Relaxed crystal structures

RhZnGe (P4/nmm), relaxed in r2SCAN:
{"group": "P4/nmm", "origin": 2, "cell": {"a": 4.054, "c": 5.729}, "sites": [["Zn", "2c", 0.25, 0.25, 0.6984], ["Rh", "2a", 0.75, 0.25, 0], ["Ge", "2c", 0.25, 0.25, 0.2657]]}

IrZnGe (P4/nmm), relaxed in r2SCAN:
{"group": "P4/nmm", "origin": 2, "cell": {"a": 4.109, "c": 5.666}, "sites": [["Zn", "2c", 0.25, 0.25, 0.6997], ["Ir", "2a", 0.75, 0.25, 0], ["Ge", "2c", 0.25, 0.25, 0.2672]]}

LiPtGe (P4/nmm), relaxed in r2SCAN:
{"group": "P4/nmm", "origin": 2, "cell": {"a": 4.177, "c": 5.99}, "sites": [["Li", "2c", 0.25, 0.25, 0.6867], ["Pt", "2a", 0.75, 0.25, 0], ["Ge", "2c", 0.25, 0.25, 0.2378]]}

MgIrGe (P4/nmm), relaxed in r2SCAN:
{"group": "P4/nmm", "origin": 2, "cell": {"a": 4.103, "c": 6.131}, "sites": [["Mg", "2c", 0.25, 0.25, 0.6903], ["Ir", "2a", 0.75, 0.25, 0], ["Ge", "2c", 0.25, 0.25, 0.2428]]}

LiIrGe (P4/nmm), relaxed in r2SCAN:
{"group": "P4/nmm", "origin": 2, "cell": {"a": 4.05, "c": 6.146}, "sites": [["Li", "2c", 0.25, 0.25, 0.6767], ["Ir", "2a", 0.75, 0.25, 0], ["Ge", "2c", 0.25, 0.25, 0.2305]]}

MgRhGe (P4/nmm), relaxed in PBEsol:
{"group": "P4/nmm", "origin": 2, "cell": {"a": 4.038, "c": 6.178}, "sites": [["Mg", "2c", 0.25, 0.25, 0.6835], ["Rh", "2a", 0.75, 0.25, 0], ["Ge", "2c", 0.25, 0.25, 0.2386]]}

LiIrGe (P4/nmm), relaxed in PBEsol:
{"group": "P4/nmm", "origin": 2, "cell": {"a": 4.006, "c": 6.128}, "sites": [["Li", "2c", 0.25, 0.25, 0.6773], ["Ir", "2a", 0.75, 0.25, 0], ["Ge", "2c", 0.25, 0.25, 0.2352]]}
